Relaxed structures from a DFT study of anatase TiO2 with 2 Ga for Ti and 1 Mo for Ti in 16 formula units; lowest arrangement found, stress-free

They can include metastable forms, forms that only their symmetry keeps from distorting, and reference structures, such as a clean host or a free molecule. Many lattices were held, and may come from another functional. Learned potentials proposed many of the starting structures, and made any amorphous part.

A crystal, started in the anatase structure (Ga2MoTi13O32), loosely relaxed in PBEsol with the lattice free:
{"group": "Pm", "cell": {"a": 7.535, "b": 7.526, "c": 9.648, "beta": 90.02}, "sites": [["Ga", "1a", 0.5032, 0, 0.9879], ["Ga", "1b", 0.2491, 0.5, 0.2433], ["Mo", "1a", 0.2555, 0, 0.2456], ["O", "1a", 0.0038, 0, 0.2038], ["O", "1a", 0.2473, 0, 0.0442], ["O", "1a", 0.2492, 0, 0.4504], ["O", "1a", 0.4949, 0, 0.2066], ["O", "1a", 0.4983, 0, 0.7831], ["O", "1a", 0.7494, 0, 0.4527], ["O", "1a", 0.7523, 0, 0.0441], ["O", "1a", 0.9967, 0, 0.7884], ["O", "1b", 0.2478, 0.5, 0.0376], ["O", "1b", 0.2488, 0.5, 0.4503], ["O", "1b", 0.4973, 0.5, 0.7882], ["O", "1b", 0.5004, 0.5, 0.2025], ["O", "1b", 0.7486, 0.5, 0.4525], ["O", "1b", 0.7501, 0.5, 0.0407], ["O", "1b", 0.9974, 0.5, 0.2026], ["O", "1b", 0.9983, 0.5, 0.788], ["O", "2c", 0.2464, 0.2413, 0.2901], ["O", "2c", 0.2475, 0.2541, 0.7022], ["O", "2c", 0.4982, 0.247, 0.5381], ["O", "2c", 0.5009, 0.2515, 0.9503], ["O", "2c", 0.7488, 0.2536, 0.7016], ["O", "2c", 0.7491, 0.2478, 0.2895], ["O", "2c", 0.9981, 0.247, 0.5391], ["O", "2c", 0.9989, 0.2497, 0.9507], ["Ti", "1a", 0.757, 0, 0.2472], ["Ti", "1a", 0.9917, 0, 0.9889], ["Ti", "1b", 0.0011, 0.5, 0.9991], ["Ti", "1b", 0.4981, 0.5, 0.9977], ["Ti", "1b", 0.7484, 0.5, 0.2441], ["Ti", "2c", 0.2488, 0.2565, 0.5037], ["Ti", "2c", 0.5003, 0.2506, 0.7485], ["Ti", "2c", 0.7471, 0.2507, 0.4953], ["Ti", "2c", 0.9953, 0.2532, 0.7458]]}

A crystal, started in the anatase structure (Ga2MoTi13O32), loosely relaxed in PBEsol with the lattice free:
{"group": "Pm", "cell": {"a": 7.56, "b": 7.516, "c": 9.627, "beta": 90.14}, "sites": [["Ga", "1b", 0.5061, 0.5, 0.7521], ["Ga", "1b", 0.7463, 0.5, 0.4992], ["Mo", "1b", 0.2484, 0.5, 0.4996], ["O", "1a", 0.0021, 0, 0.5419], ["O", "1a", 0.2497, 0, 0.7041], ["O", "1a", 0.2508, 0, 0.2933], ["O", "1a", 0.4978, 0, 0.5414], ["O", "1a", 0.5001, 0, 0.9558], ["O", "1a", 0.7515, 0, 0.2925], ["O", "1a", 0.7519, 0, 0.705], ["O", "1a", 0.998, 0, 0.957], ["O", "1b", 0.0093, 0.5, 0.5399], ["O", "1b", 0.246, 0.5, 0.7009], ["O", "1b", 0.2523, 0.5, 0.2939], ["O", "1b", 0.4883, 0.5, 0.5419], ["O", "1b", 0.5008, 0.5, 0.9594], ["O", "1b", 0.7499, 0.5, 0.2906], ["O", "1b", 0.756, 0.5, 0.7019], ["O", "1b", 0.9957, 0.5, 0.9571], ["O", "2c", 0.0012, 0.2508, 0.2055], ["O", "2c", 0.0046, 0.2487, 0.794], ["O", "2c", 0.2483, 0.2529, 0.4556], ["O", "2c", 0.2495, 0.2479, 0.0419], ["O", "2c", 0.4996, 0.2475, 0.7931], ["O", "2c", 0.4998, 0.2498, 0.2061], ["O", "2c", 0.7495, 0.2483, 0.4554], ["O", "2c", 0.7503, 0.2482, 0.0421], ["Ti", "1a", 0.2502, 0, 0.5032], ["Ti", "1a", 0.5021, 0, 0.7491], ["Ti", "1a", 0.7496, 0, 0.4987], ["Ti", "1a", 0.9994, 0, 0.748], ["Ti", "1b", 0.9906, 0.5, 0.7561], ["Ti", "2c", 0.2529, 0.2447, 0.2395], ["Ti", "2c", 0.5027, 0.2508, 0.9964], ["Ti", "2c", 0.7505, 0.2514, 0.2515], ["Ti", "2c", 0.9954, 0.2477, 0.0006]]}

A crystal, started in the anatase structure (Ga2MoTi13O32), loosely relaxed in PBEsol with the lattice free:
{"group": "C2", "cell": {"a": 10.653, "b": 10.653, "c": 9.638, "beta": 90.04}, "sites": [["Ga", "4c", 0.1279, 0.3749, 0.7425], ["Mo", "2a", 0, 0.2545, 0], ["O", "4c", 0.0005, 0.2471, 0.2012], ["O", "4c", 0.0007, 0.4983, 0.2934], ["O", "4c", 0.0011, 0.7486, 0.7949], ["O", "4c", 0.0024, 0.9994, 0.7064], ["O", "4c", 0.1219, 0.1255, 0.0403], ["O", "4c", 0.1227, 0.8705, 0.5446], ["O", "4c", 0.1234, 0.3709, 0.9617], ["O", "4c", 0.124, 0.6236, 0.4557], ["O", "4c", 0.1254, 0.8739, 0.9582], ["O", "4c", 0.1255, 0.6229, 0.0418], ["O", "4c", 0.1268, 0.373, 0.5385], ["O", "4c", 0.1272, 0.1192, 0.4564], ["O", "4c", 0.2477, 0.2496, 0.2925], ["O", "4c", 0.2478, 0.9996, 0.2017], ["O", "4c", 0.2488, 0.7464, 0.2943], ["O", "4c", 0.2497, 0.9978, 0.7946], ["Ti", "2a", 0, 0.7481, 0], ["Ti", "2b", 0, 0.4967, 0.5], ["Ti", "2b", 0, 0.9945, 0.5], ["Ti", "4c", 0.1229, 0.6222, 0.2517], ["Ti", "4c", 0.1261, 0.872, 0.7503], ["Ti", "4c", 0.1286, 0.1191, 0.2572], ["Ti", "4c", 0.2465, 0.0025, 0.9976], ["Ti", "4c", 0.2493, 0.7486, 0.4972]]}

A crystal, started in the anatase structure (Ga2MoTi13O32), loosely relaxed in PBEsol with the lattice free:
{"group": "Pm", "cell": {"a": 7.554, "b": 7.504, "c": 9.677, "beta": 90.39}, "sites": [["Ga", "1b", 0.0097, 0.5, 0.9816], ["Ga", "1b", 0.4908, 0.5, 0.9975], ["Mo", "1b", 0.7702, 0.5, 0.2491], ["O", "1a", 0.0012, 0, 0.2069], ["O", "1a", 0.2422, 0, 0.4556], ["O", "1a", 0.2504, 0, 0.0457], ["O", "1a", 0.4995, 0, 0.796], ["O", "1a", 0.503, 0, 0.2077], ["O", "1a", 0.7488, 0, 0.4534], ["O", "1a", 0.7512, 0, 0.046], ["O", "1a", 0.9981, 0, 0.7893], ["O", "1b", 0.0018, 0.5, 0.7823], ["O", "1b", 0.0033, 0.5, 0.2435], ["O", "1b", 0.2396, 0.5, 0.0565], ["O", "1b", 0.2558, 0.5, 0.4587], ["O", "1b", 0.4961, 0.5, 0.7902], ["O", "1b", 0.5116, 0.5, 0.2041], ["O", "1b", 0.7359, 0.5, 0.4547], ["O", "1b", 0.7686, 0.5, 0.0543], ["O", "2c", 0.2491, 0.2439, 0.7042], ["O", "2c", 0.2573, 0.2497, 0.2942], ["O", "2c", 0.4971, 0.2461, 0.5429], ["O", "2c", 0.502, 0.2494, 0.9558], ["O", "2c", 0.7476, 0.2463, 0.7041], ["O", "2c", 0.7506, 0.2531, 0.2915], ["O", "2c", 0.9966, 0.2553, 0.5401], ["O", "2c", 0.9994, 0.2458, 0.95], ["Ti", "1a", 0.0017, 0, 0.9981], ["Ti", "1a", 0.2535, 0, 0.2493], ["Ti", "1a", 0.4992, 0, 0.0007], ["Ti", "1a", 0.7539, 0, 0.2452], ["Ti", "1b", 0.2728, 0.5, 0.2516], ["Ti", "2c", 0.0015, 0.2481, 0.747], ["Ti", "2c", 0.2456, 0.2498, 0.4998], ["Ti", "2c", 0.4965, 0.2503, 0.7518], ["Ti", "2c", 0.7431, 0.2459, 0.5076]]}

A crystal, started in the anatase structure (Ga2MoTi13O32), relaxed in PBEsol with the lattice free:
{"group": "P-4m2", "cell": {"a": 7.529, "c": 9.659}, "sites": [["Ga", "2g", 0, 0.5, 0.9976], ["Mo", "1a", 0, 0, 0], ["O", "2e", 0, 0, 0.205], ["O", "2f", 0.5, 0.5, 0.2065], ["O", "2g", 0, 0.5, 0.2045], ["O", "2g", 0, 0.5, 0.7899], ["O", "4j", 0, 0.2414, 0.0459], ["O", "4j", 0, 0.2507, 0.4574], ["O", "4k", 0.2497, 0.5, 0.5419], ["O", "4k", 0.2502, 0.5, 0.9548], ["O", "8l", 0.2497, 0.2502, 0.2948], ["Ti", "1b", 0.5, 0.5, 0], ["Ti", "4i", 0.2532, 0.2532, 0.5], ["Ti", "4j", 0, 0.2565, 0.2577], ["Ti", "4k", 0.249, 0.5, 0.7533]]}

A crystal, started in the anatase structure (Ga2MoTi13O32), relaxed in r2SCAN+rVV10 with the lattice free:
{"group": "P-4m2", "cell": {"a": 7.538, "c": 9.612}, "sites": [["Ga", "2g", 0, 0.5, 0.9978], ["Mo", "1a", 0, 0, 0], ["O", "2e", 0, 0, 0.2057], ["O", "2f", 0.5, 0.5, 0.207], ["O", "2g", 0, 0.5, 0.2048], ["O", "2g", 0, 0.5, 0.7899], ["O", "4j", 0, 0.2417, 0.0444], ["O", "4j", 0, 0.2509, 0.4578], ["O", "4k", 0.2497, 0.5, 0.9563], ["O", "4k", 0.2498, 0.5, 0.5414], ["O", "8l", 0.2497, 0.2502, 0.2938], ["Ti", "1b", 0.5, 0.5, 0], ["Ti", "4i", 0.2533, 0.2533, 0.5], ["Ti", "4j", 0, 0.2567, 0.2573], ["Ti", "4k", 0.2487, 0.5, 0.754]]}

A crystal, started in the anatase structure (Ga2MoTi13O32), relaxed in LDA with the lattice free:
{"group": "P-4m2", "cell": {"a": 7.471, "c": 9.57}, "sites": [["Ga", "2g", 0, 0.5, 0.9978], ["Mo", "1a", 0, 0, 0], ["O", "2e", 0, 0, 0.2053], ["O", "2f", 0.5, 0.5, 0.2067], ["O", "2g", 0, 0.5, 0.205], ["O", "2g", 0, 0.5, 0.7897], ["O", "4j", 0, 0.2424, 0.0454], ["O", "4j", 0, 0.2508, 0.458], ["O", "4k", 0.2498, 0.5, 0.5419], ["O", "4k", 0.2498, 0.5, 0.9556], ["O", "8l", 0.2496, 0.25, 0.2944], ["Ti", "1b", 0.5, 0.5, 0], ["Ti", "4i", 0.253, 0.253, 0.5], ["Ti", "4j", 0, 0.2566, 0.2575], ["Ti", "4k", 0.2489, 0.5, 0.7532]]}
